Relaxed surfaces of TiS4Cs12Pb5Sn3 (P1)

Miller indices refer to the conventional cell with roughly a = 8.3 Å, b = 8.3 Å, c = 20.9 Å, alpha = 110.6°, beta = 109.9°, gamma = 55.9°. A slab's termination, or an adsorbate's site, needn't be the most stable one. Unless it was free, the lattice is the bulk crystal's, which may come from another functional.

A (11-1) slab (24 Cs, 10 Pb, 8 S, 6 Sn and 2 Ti atoms), relaxed in r2SCAN+rVV10 with the first 32 atoms held:
50
Lattice="7.543 0 0 -3.7276 19.2883 0 0 0 34.7002" pbc="T T F"
Cs 1.025 3.01 12.533
S 5.165 2.26 12.684
Cs 4.035 5.42 13.542
Ti 3.837 0.65 13.554
Cs 0.296 15.191 13.569
S 1.437 18.336 14.433
Cs -2.713 17.578 14.562
Pb 0.264 6.385 14.735
Cs 1.428 10.231 14.938
S 2.528 1.508 15.234
Sn 5.669 8.324 15.506
Cs 4.36 12.556 15.821
Cs 6.422 1.927 16.146
Sn 5.861 5.742 16.941
Pb 0.403 13.39 17.229
Cs 2.162 4.363 17.269
Pb 0.36 7.823 17.511
Cs 2.215 16.843 17.469
Sn -1.628 15.488 17.768
Cs 2.655 0.008 18.585
Cs 4.307 8.65 18.88
Pb -1.914 12.861 19.253
S 6.325 0.431 19.498
Cs 1.419 10.974 19.833
Pb 0.294 14.84 19.993
Cs 4.81 3.654 20.163
S 1.408 2.904 20.315
Ti 0.08 1.295 21.184
Cs 0.278 6.065 21.172
Cs 4.082 15.835 21.2
S -2.32 18.98 22.063
Cs 1.073 18.222 22.193
Cs 0.428 12.257 8.215
Pb 4.248 12.823 9.491
Cs -1.412 16.314 9.716
Sn 2.23 14.899 10.175
Cs 2.637 18.624 11.145
Pb 2.059 12.204 11.613
S -1.2 19.058 11.901
Cs -1.724 10.516 12.099
Pb 4.23 14.234 12.303
Pb 4.209 6.98 22.421
Cs -1.704 10.661 22.639
S 6.301 2.169 22.832
Sn 2.105 8.965 23.146
Cs 2.62 2.606 23.589
Sn 2.2 6.33 24.546
Cs 6.103 4.899 25.021
Pb 4.231 8.393 25.236
Cs 0.414 8.996 26.473

A (10-1) slab (24 Cs, 10 Pb, 8 S, 6 Sn and 2 Ti atoms), relaxed in r2SCAN+rVV10 with the first 15 atoms held:
50
Lattice="8.53 0 0 -3.0988 19.3992 0 0 0 29.9438" pbc="T T F"
Cs 2.35 15.656 12.419
S 0.846 18.775 12.517
S 5.267 2.781 12.706
Pb 1.95 6.869 13.442
Cs 1.019 10.781 13.711
Cs 7.527 4.776 14.427
Cs 4.784 9.013 14.899
Cs 6.463 0.35 15.045
Sn 3.607 13.283 15.203
Cs -1.281 13.279 15.476
Sn 4.611 16.048 15.537
Cs 3.83 3.957 15.648
Cs -0.732 18.431 15.609
S 0.862 2.287 16.12
Pb 1.829 15.338 16.445
Cs -0.982 8.52 8.434
Cs 2.124 12.173 8.492
Sn -1.755 12.266 8.478
Sn -0.635 14.965 8.787
Cs 2.291 17.563 8.853
Cs 7.868 2.429 9.012
S 4.552 1.52 9.433
Pb 5.13 14.293 9.813
Cs 4.542 5.143 10.497
Pb 1.998 8.375 10.771
Sn 0.689 5.664 10.904
Pb -0.749 13.278 11.25
S 7.384 0.046 11.367
Ti 5.276 0.906 11.472
Cs 4.951 10.792 11.517
Cs -1.996 17.002 11.945
Pb -0.75 7.895 12.226
Cs 1.704 2.083 12.404
Cs 1.291 6.487 17.296
Sn 5.951 6.581 17.642
Pb -1.279 9.3 17.762
S 4.047 1.066 17.883
Pb 4.346 14.292 17.979
Ti 1.889 1.838 18.103
Cs 1.839 11.477 18.276
Pb 4.394 8.806 18.801
Cs 3.245 17.988 18.869
Cs -1.084 16.497 18.995
Cs 6.936 3.169 19.079
S 0.716 0.256 19.236
S 1.965 3.701 19.375
Pb 6.838 7.579 20.351
Cs 6 11.655 20.519
Cs 2.505 6.588 21.102
Cs 3.054 1.285 21.455
